Relaxed structures: R-3 YI3(0001) on P63/mmc LaSeF(0001)

2 cells of YI3(0001) on 6 of LaSeF(0001), with [1-210] along [01-10]; the film is strained by −3.0% and −3.0% in the plane and +1.7% along its normal. The learned potential PET-MAD placed the film on the substrate, for up to three pairs of terminations. DFT then relaxed up to 6 Å on each side of the interface, with the rest of the substrate held and the rest of the film rigid, and the same atoms of each slab alone.

The interface (30 F, 36 I, 30 La, 30 Se and 12 Y atoms), relaxed in r2SCAN+rVV10:
138
Lattice="-6.308 -3.642 0 6.308 -10.9259 0 0 0 56" pbc="T T F"
F 0.569 -11.816 7.119
F -1.533 -8.174 7.119
F -3.636 -4.532 7.119
La -0.212 -9.84 8.228
La -2.314 -6.198 8.228
La -4.417 -2.556 8.228
Se 2.068 -10.947 9.825
Se -0.035 -7.305 9.825
Se -2.137 -3.663 9.825
Se 4.205 -7.284 9.903
Se 2.102 -3.642 9.903
Se -0.001 0 9.903
La -0.004 -12.146 11.918
F 0.03 -9.697 11.935
F 4.189 -9.725 11.899
La -2.107 -8.504 11.918
La 2.117 -8.495 11.896
F -2.073 -6.056 11.935
F 2.086 -6.083 11.899
La -4.209 -4.863 11.918
La 0.014 -4.853 11.896
F -4.175 -2.413 11.935
F -0.017 -2.442 11.899
La -2.089 -1.211 11.896
Se 2.103 -10.926 13.966
Se 0 -7.284 13.966
Se 4.205 -7.284 13.966
Se -2.103 -3.642 13.966
Se 2.103 -3.642 13.966
Se 0 0 13.966
F 0 -12.14 16.014
La 0 -9.712 16.014
La 4.205 -9.712 16.014
F -2.103 -8.498 16.014
F 2.103 -8.498 16.014
La -2.103 -6.07 16.014
La 2.103 -6.07 16.014
F -4.205 -4.856 16.014
F 0 -4.856 16.014
La -4.205 -2.428 16.014
La 0 -2.428 16.014
F -2.103 -1.214 16.014
Se 2.103 -10.926 18.062
Se 0 -7.284 18.062
Se 4.205 -7.284 18.062
Se -2.103 -3.642 18.062
Se 2.103 -3.642 18.062
Se 0 0 18.062
La 0 -12.14 20.111
F 0 -9.712 20.111
F 4.205 -9.712 20.111
La -2.103 -8.498 20.111
La 2.103 -8.498 20.111
F -2.103 -6.07 20.111
F 2.103 -6.07 20.111
La -4.205 -4.856 20.111
La 0 -4.856 20.111
F -4.205 -2.428 20.111
F 0 -2.428 20.111
La -2.103 -1.214 20.111
Se 2.103 -10.926 22.159
Se 0 -7.284 22.159
Se 4.205 -7.284 22.159
Se -2.103 -3.642 22.159
Se 2.103 -3.642 22.159
Se 0 0 22.159
F -0.019 -12.151 24.23
La 0.019 -9.7 24.2
La 4.199 -9.715 24.204
F -2.123 -8.507 24.226
F 2.125 -8.484 24.212
La -2.083 -6.059 24.204
La 2.098 -6.073 24.208
F -4.223 -4.869 24.226
F 0.024 -4.842 24.218
La -4.186 -2.418 24.199
La -0.005 -2.431 24.208
F -2.079 -1.201 24.212
Se 2.127 -10.912 26.235
Se 0.023 -7.274 26.24
Se -2.083 -3.627 26.24
Se -2.094 -10.914 26.304
Se -4.19 -7.275 26.317
Se -6.294 -3.64 26.304
La 0.202 -12.023 27.866
La -1.892 -8.378 27.89
La -3.997 -4.732 27.889
F 1.557 -13.651 28.963
F -0.53 -10.034 28.963
F -2.597 -6.354 28.954
I 3.685 -7.509 31.235
I -0.466 -0.324 31.235
I 1.674 -11.167 31.269
I -0.481 -7.501 31.319
I -2.536 -3.934 31.319
I 1.6 -3.924 31.301
Y 3.74 -12.405 33.058
Y -2.579 -8.759 33.069
Y 1.632 -8.754 33.052
Y -4.677 -5.123 33.064
I 1.639 -13.619 34.84
I -0.466 -9.968 34.84
I 3.743 -9.967 34.825
I -2.593 -6.341 34.865
I 1.653 -6.35 34.866
I -0.47 -2.663 34.866
I 1.635 -11.215 38.308
I 5.819 -11.165 38.308
I -0.489 -7.523 38.308
I 3.776 -7.533 38.309
I -2.533 -3.891 38.309
I 1.635 -3.931 38.308
Y -0.462 -12.398 40.113
Y 3.742 -12.399 40.093
Y -2.566 -8.757 40.093
Y -0.462 -5.114 40.113
I 1.647 -13.584 41.896
I -0.493 -9.982 41.897
I 3.769 -9.991 41.895
I -2.538 -6.349 41.895
I 1.647 -6.301 41.896
I -0.493 -2.698 41.897
I 1.615 -11.177 45.355
I 5.858 -11.182 45.353
I 3.739 -7.568 45.355
I -0.45 -7.54 45.353
I -2.569 -3.926 45.355
I 1.615 -3.893 45.355
Y -0.473 -12.405 47.139
Y 1.63 -8.762 47.14
Y -4.678 -5.12 47.14
Y -0.473 -5.121 47.139
I 1.617 -13.629 48.919
I -0.447 -9.99 48.929
I 3.738 -9.952 48.929
I -2.57 -6.31 48.929
I 1.617 -6.345 48.919
I -0.447 -2.706 48.929

The strained slab of R-3 YI3(0001) alone (36 I and 12 Y atoms), relaxed in r2SCAN+rVV10:
48
Lattice="-6.308 -3.642 0 6.308 -10.9259 0 0 0 30.72" pbc="T T F"
I 1.71 -11.145 6.535
I -0.413 -7.534 6.537
I 3.771 -7.497 6.533
I -2.531 -3.859 6.535
I 1.711 -3.86 6.534
I -0.417 -0.248 6.537
Y 3.791 -12.37 8.324
Y -2.515 -8.726 8.326
Y 1.691 -8.726 8.317
Y -4.62 -5.083 8.314
I -0.408 -9.919 10.102
I 3.776 -9.948 10.105
I -2.533 -6.307 10.107
I 1.707 -6.311 10.105
I -4.6 -2.669 10.105
I -0.409 -2.634 10.105
I 1.685 -11.185 13.566
I 5.869 -11.135 13.565
I -0.439 -7.493 13.565
I 3.826 -7.504 13.567
I -2.483 -3.861 13.567
I 1.685 -3.901 13.566
Y -0.412 -12.368 15.371
Y 3.792 -12.369 15.351
Y -2.516 -8.727 15.351
Y -0.412 -5.084 15.371
I 1.697 -13.555 17.154
I -0.443 -9.952 17.155
I 3.82 -9.961 17.153
I -2.489 -6.319 17.153
I 1.697 -6.271 17.154
I -0.443 -2.668 17.155
I 5.908 -11.152 20.611
I 1.665 -11.147 20.613
I -0.4 -7.51 20.611
I 3.789 -7.538 20.613
I -2.519 -3.897 20.613
I 1.665 -3.863 20.613
Y -0.423 -12.375 22.397
Y 1.68 -8.733 22.398
Y -4.628 -5.091 22.398
Y -0.423 -5.091 22.397
I 1.667 -13.599 24.177
I -0.397 -9.96 24.187
I 3.788 -9.922 24.187
I -2.52 -6.28 24.187
I 1.667 -6.315 24.177
I -0.397 -2.676 24.187

The interface (30 F, 36 I, 30 La, 30 Se and 12 Y atoms), relaxed in r2SCAN+rVV10:
138
Lattice="-6.308 -3.642 0 6.308 -10.9259 0 0 0 56" pbc="T T F"
Se -1.974 -10.852 7.607
Se -4.077 -7.21 7.607
Se -6.18 -3.568 7.607
F 1.833 -8.653 8.893
F -0.27 -5.011 8.893
F -2.372 -1.369 8.893
La 4.299 -9.659 9.192
La 2.196 -6.018 9.192
La 0.093 -2.376 9.192
F 0.099 -12.086 9.53
F -2.004 -8.444 9.53
F -4.106 -4.803 9.53
La -0.099 -9.772 9.635
La -2.202 -6.13 9.635
La -4.304 -2.488 9.635
Se 2.168 -10.886 11.468
Se 4.134 -7.325 11.503
Se 0.065 -7.244 11.468
Se 2.031 -3.683 11.503
Se -2.038 -3.602 11.468
Se -0.072 -0.041 11.503
La 0 -12.14 13.535
F 0 -9.712 13.535
F 4.205 -9.712 13.535
La -2.103 -8.498 13.535
La 2.103 -8.498 13.535
F -2.103 -6.07 13.535
F 2.103 -6.07 13.535
La -4.205 -4.856 13.535
La 0 -4.856 13.535
F -4.205 -2.428 13.535
F 0 -2.428 13.535
La -2.103 -1.214 13.535
Se 2.103 -10.926 15.583
Se 0 -7.284 15.583
Se 4.205 -7.284 15.583
Se -2.103 -3.642 15.583
Se 2.103 -3.642 15.583
Se 0 0 15.583
F 0 -12.14 17.632
La 0 -9.712 17.632
La 4.205 -9.712 17.632
F -2.103 -8.498 17.632
F 2.103 -8.498 17.632
La -2.103 -6.07 17.632
La 2.103 -6.07 17.632
F -4.205 -4.856 17.632
F 0 -4.856 17.632
La -4.205 -2.428 17.632
La 0 -2.428 17.632
F -2.103 -1.214 17.632
Se 2.103 -10.926 19.68
Se 0 -7.284 19.68
Se 4.205 -7.284 19.68
Se -2.103 -3.642 19.68
Se 2.103 -3.642 19.68
Se 0 0 19.68
La 0 -12.14 21.728
F 0 -9.712 21.728
F 4.205 -9.712 21.728
La -2.103 -8.498 21.728
La 2.103 -8.498 21.728
F -2.103 -6.07 21.728
F 2.103 -6.07 21.728
La -4.205 -4.856 21.728
La 0 -4.856 21.728
F -4.205 -2.428 21.728
F 0 -2.428 21.728
La -2.103 -1.214 21.728
Se 2.036 -10.964 23.766
Se -2.021 -10.879 23.81
Se -0.065 -7.323 23.764
Se -4.125 -7.237 23.808
Se -2.169 -3.679 23.764
Se -6.227 -3.596 23.808
La 4.119 -9.763 25.647
F 2.213 -8.434 25.748
La 2.014 -6.121 25.651
F 0.109 -4.793 25.745
La -0.09 -2.48 25.652
F -1.993 -1.152 25.749
La 0.102 -9.653 26.032
La -2.004 -6.013 26.024
La -4.106 -2.37 26.033
F -0.255 -12.295 26.372
F -2.363 -8.645 26.366
F -4.465 -5.005 26.366
Se 2.235 -10.849 27.644
Se 0.125 -7.21 27.641
Se -1.976 -3.573 27.642
I 0.007 -12.156 30.735
I -2.096 -8.557 30.686
I -4.234 -4.844 30.689
I 2.126 -8.51 30.787
I 0.035 -4.853 30.751
I -2.09 -1.209 30.79
Y 0.01 -9.719 32.52
Y 2.111 -6.076 32.54
Y -4.191 -2.442 32.526
Y 0.014 -2.442 32.536
I 2.083 -10.951 34.317
I -2.086 -10.909 34.324
I -4.188 -7.288 34.316
I 0.012 -7.304 34.31
I -6.27 -3.666 34.326
I -2.095 -3.648 34.31
I -0.001 -12.187 37.773
I 4.183 -12.137 37.773
I -2.125 -8.495 37.773
I 2.14 -8.505 37.774
I -4.168 -4.863 37.774
I -0.001 -4.903 37.773
Y 4.21 -9.728 39.579
Y -2.098 -6.086 39.579
Y 2.106 -6.086 39.558
Y -4.202 -2.444 39.558
I 0.011 -14.556 41.361
I 2.134 -10.962 41.361
I -4.174 -7.32 41.361
I 0.011 -7.272 41.361
I 4.179 -7.312 41.362
I -2.129 -3.67 41.362
I -0.021 -12.149 44.82
I -2.086 -8.511 44.818
I 2.103 -8.54 44.82
I -4.205 -4.898 44.82
I -0.021 -4.865 44.82
I -2.086 -1.228 44.818
Y -0.006 -9.734 46.605
Y 4.199 -9.734 46.604
Y -2.109 -6.092 46.604
Y -0.006 -2.45 46.605
I 2.102 -10.924 48.394
I -0.019 -7.317 48.384
I 4.225 -7.32 48.395
I -2.083 -3.678 48.395
I 2.102 -3.64 48.394
I -0.019 -0.033 48.384
